Relaxed structures from a DFT study of one Ag atom on free-standing graphene with a divacancy rebuilt as three pentagons and three heptagons

They can include metastable forms and reference structures, such as a clean host or a free molecule. Learned potentials proposed many of the starting structures, and made any amorphous part.

A slab (C2), relaxed in r2SCAN+rVV10:
2
Lattice="2.4547 0 0 -1.2274 2.1259 0 0 0 14" pbc="T T F"
C 1.227 0.709 7
C 0 1.417 7

A slab (AgC70), relaxed in r2SCAN+rVV10:
71
Lattice="14.7285 0 0 -7.3642 12.7552 0 0 0 14" pbc="T T F"
C 3.746 0.695 5.821
C 6.204 0.705 5.802
C 8.695 0.708 5.814
C 11.239 0.719 5.83
C 4.96 1.407 5.812
C 7.438 1.413 5.812
C 9.941 1.419 5.829
C 12.455 1.503 5.844
C 4.9 2.805 5.833
C 7.382 2.831 5.829
C 9.837 2.844 5.845
C 3.611 3.433 5.848
C 6.132 3.529 5.837
C 8.598 3.554 5.846
C -1.231 9.224 5.847
C 1.235 9.199 5.836
C 3.659 9.158 5.839
C -2.463 9.947 5.844
C 0.018 9.922 5.829
C 2.475 9.91 5.828
C 4.877 9.855 5.842
C -2.404 11.346 5.816
C 0.075 11.341 5.812
C 2.578 11.337 5.82
C 5.093 11.253 5.831
C 6.6 11.469 5.846
C -1.159 12.049 5.803
C 1.331 12.046 5.812
C 3.875 12.037 5.824
C -3.617 12.057 5.822
C 2.436 1.219 5.888
C 13.963 1.29 5.854
C -0.179 2.695 5.888
C 2.361 2.663 5.868
C 12.239 2.899 5.867
C 1.112 3.372 5.882
C -1.278 3.593 5.891
C 11.022 3.597 5.866
C 1.155 4.84 5.878
C 3.623 4.866 5.854
C 6.116 4.941 5.852
C -1.272 4.996 5.891
C 8.574 4.981 5.864
C 11.004 5.025 5.88
C -0.029 5.648 5.883
C 2.393 5.573 5.864
C 4.86 5.605 5.854
C -2.499 5.729 5.887
C 7.344 5.678 5.864
C 9.777 5.743 5.878
C 2.413 7.012 5.856
C 4.864 7.024 5.858
C -2.505 7.149 5.878
C -0.02 7.074 5.869
C 7.336 7.106 5.874
C 9.755 7.181 5.882
C 3.641 7.729 5.851
C -1.246 7.812 5.867
C 1.212 7.771 5.854
C 6.094 7.758 5.868
C -3.741 7.888 5.876
C 8.519 7.912 5.883
C 6.086 9.161 5.865
C -3.751 9.321 5.864
C 8.473 9.381 5.885
C -5.001 10.094 5.879
C 7.189 10.056 5.874
C -4.928 11.532 5.89
C 7.308 12.753 5.87
C -5.884 12.754 6.002
Ag 1.35 0.087 8.198

A slab (AgC70), relaxed in r2SCAN+rVV10:
71
Lattice="14.7285 0 0 -7.3642 12.7552 0 0 0 14" pbc="T T F"
C 1.478 0.037 5.841
C 3.737 0.714 5.837
C 6.196 0.722 5.846
C 2.413 1.227 5.829
C -0.747 1.322 5.848
C 4.947 1.422 5.839
C -0.183 2.726 5.838
C 2.348 2.675 5.826
C 4.89 2.824 5.838
C 1.103 3.394 5.828
C 3.601 3.448 5.829
C 1.147 4.865 5.825
C 3.612 4.88 5.823
C 6.108 4.957 5.85
C 2.382 5.59 5.817
C 4.849 5.619 5.83
C -0.038 5.669 5.834
C 2.403 7.032 5.812
C 4.855 7.038 5.819
C -0.031 7.094 5.831
C 3.63 7.746 5.808
C -1.26 7.832 5.845
C 1.2 7.791 5.818
C 6.083 7.766 5.834
C -1.244 9.245 5.842
C 1.223 9.219 5.823
C 3.646 9.173 5.813
C 6.077 9.173 5.835
C 0.006 9.94 5.833
C 2.463 9.926 5.824
C 4.867 9.872 5.825
C 0.063 11.359 5.838
C 2.567 11.355 5.84
C -1.173 12.067 5.843
C 1.318 12.063 5.843
C 0.009 0.062 5.865
C 8.687 0.725 5.86
C 11.235 0.735 5.877
C 7.43 1.428 5.857
C 9.936 1.433 5.876
C 12.459 1.516 5.882
C 7.374 2.846 5.864
C 9.832 2.86 5.886
C 12.236 2.916 5.886
C 6.121 3.542 5.851
C -1.289 3.616 5.86
C 8.59 3.567 5.879
C 11.016 3.611 5.891
C -1.28 5.018 5.856
C 8.566 4.997 5.88
C 10.998 5.04 5.885
C -2.511 5.749 5.871
C 7.334 5.69 5.866
C 9.767 5.756 5.883
C 7.326 7.118 5.861
C -2.517 7.171 5.863
C 9.749 7.195 5.876
C -3.754 7.908 5.871
C 8.511 7.922 5.871
C -3.765 9.344 5.866
C 8.47 9.388 5.878
C -2.478 9.967 5.853
C 7.183 10.044 5.896
C -5.02 10.12 5.873
C 5.07 11.265 5.884
C -2.42 11.368 5.85
C -4.956 11.57 5.866
C -3.632 12.077 5.855
C 3.857 12.052 5.863
C 6.604 11.486 5.997
Ag 6.687 11.565 8.192

A slab (C70), relaxed in r2SCAN+rVV10:
70
Lattice="14.7285 0 0 -7.3642 12.7552 0 0 0 14" pbc="T T F"
C 1.481 0.019 7.003
C 14.717 0.015 7.002
C 3.74 0.712 7.002
C 6.199 0.721 7.003
C 8.694 0.727 7.005
C 11.243 0.736 7.005
C 2.41 1.215 7
C -0.754 1.31 7.003
C 4.95 1.42 7
C 7.435 1.429 7.002
C 9.942 1.435 7.005
C 12.465 1.515 7.006
C -0.183 2.712 7.003
C 2.349 2.669 6.997
C 4.894 2.823 6.995
C 7.378 2.847 6.999
C 9.835 2.861 7.005
C 12.239 2.918 7.008
C 1.107 3.386 6.999
C 3.603 3.444 6.994
C 6.124 3.543 6.995
C -1.283 3.612 7.007
C 8.595 3.568 7.002
C 11.022 3.613 7.008
C 1.151 4.86 6.998
C 3.616 4.879 6.991
C -1.276 5.014 7.007
C 6.111 4.957 6.993
C 8.571 5.001 7.001
C 11.002 5.043 7.008
C 2.387 5.589 6.993
C 4.854 5.619 6.99
C -2.505 5.747 7.009
C -0.032 5.667 7.002
C 7.339 5.695 6.996
C 9.771 5.76 7.006
C 2.409 7.03 6.994
C 4.86 7.042 6.99
C -0.023 7.092 7.003
C 7.332 7.123 6.996
C -2.51 7.171 7.009
C 9.751 7.2 7.006
C 3.638 7.747 6.992
C -1.253 7.831 7.008
C 1.208 7.788 6.999
C 6.089 7.775 6.992
C -3.747 7.91 7.009
C 8.515 7.929 7.002
C -1.237 9.244 7.009
C 1.233 9.22 7.002
C 3.659 9.178 6.995
C 6.083 9.178 6.995
C -3.758 9.345 7.009
C 8.47 9.403 7.003
C 0.015 9.94 7.006
C 2.473 9.928 7
C 4.877 9.874 6.995
C -2.47 9.965 7.01
C -5.014 10.123 7.007
C 7.184 10.074 6.999
C 5.102 11.276 7
C -2.412 11.369 7.009
C 0.073 11.36 7.007
C 2.579 11.356 7.003
C 6.612 11.487 7.001
C -4.951 11.57 7.006
C -3.622 12.076 7.007
C -1.164 12.067 7.007
C 1.33 12.062 7.005
C 3.878 12.054 7.003
